Relaxed surfaces of In11Ni9CsRb (R3m)

Miller indices refer to the conventional cell with roughly a = 5.2 Å, c = 60.4 Å. A slab's termination, or an adsorbate's site, needn't be the most stable one. Unless it was free, the lattice is the bulk crystal's, which may come from another functional.

A (0001) slab (2 Cs, 22 In, 18 Ni and 2 Rb atoms, net moment 1.7 μB), relaxed in r2SCAN+rVV10 with the first 34 atoms held:
44
Lattice="5.1451 0 0 0 8.9116 0 0 0 38.0621" pbc="T T F"
In 0 0 13.026
In 2.573 4.456 13.026
Ni 2.573 0.018 13.262
Ni 1.302 2.219 13.262
Ni 3.843 2.219 13.262
Ni 0 4.474 13.262
Ni 1.271 6.675 13.262
Ni 3.874 6.675 13.262
Ni 1.302 0.751 15.28
Ni 3.844 0.751 15.28
Ni 2.573 2.953 15.28
Ni 1.271 5.207 15.28
Ni 3.874 5.207 15.28
Ni 0 7.409 15.28
In 0 2.971 15.513
In 2.573 7.426 15.513
In 0 0 17.48
In 2.573 1.485 17.488
In 2.573 4.456 17.48
In 0 5.941 17.488
Rb 0 2.971 20.114
Rb 2.573 7.426 20.114
In 0 0 22.68
In 2.573 1.485 22.68
In 2.573 4.456 22.68
In 0 5.941 22.68
Ni 1.286 0.742 24.876
Ni 3.859 0.742 24.876
In 0 2.971 24.883
Ni 2.573 2.971 24.876
Ni 1.287 5.198 24.876
Ni 3.859 5.198 24.876
Ni 0 7.427 24.876
In 2.573 7.426 24.883
Cs 0 8.908 8.54
In 2.573 1.513 11.058
In 0 2.985 11.06
In 0 5.915 11.053
In 2.573 7.406 11.064
In 2.573 1.461 27.068
In 2.573 4.479 27.071
In 0 5.963 27.071
In 0 8.889 27.074
Cs 0 2.971 29.552
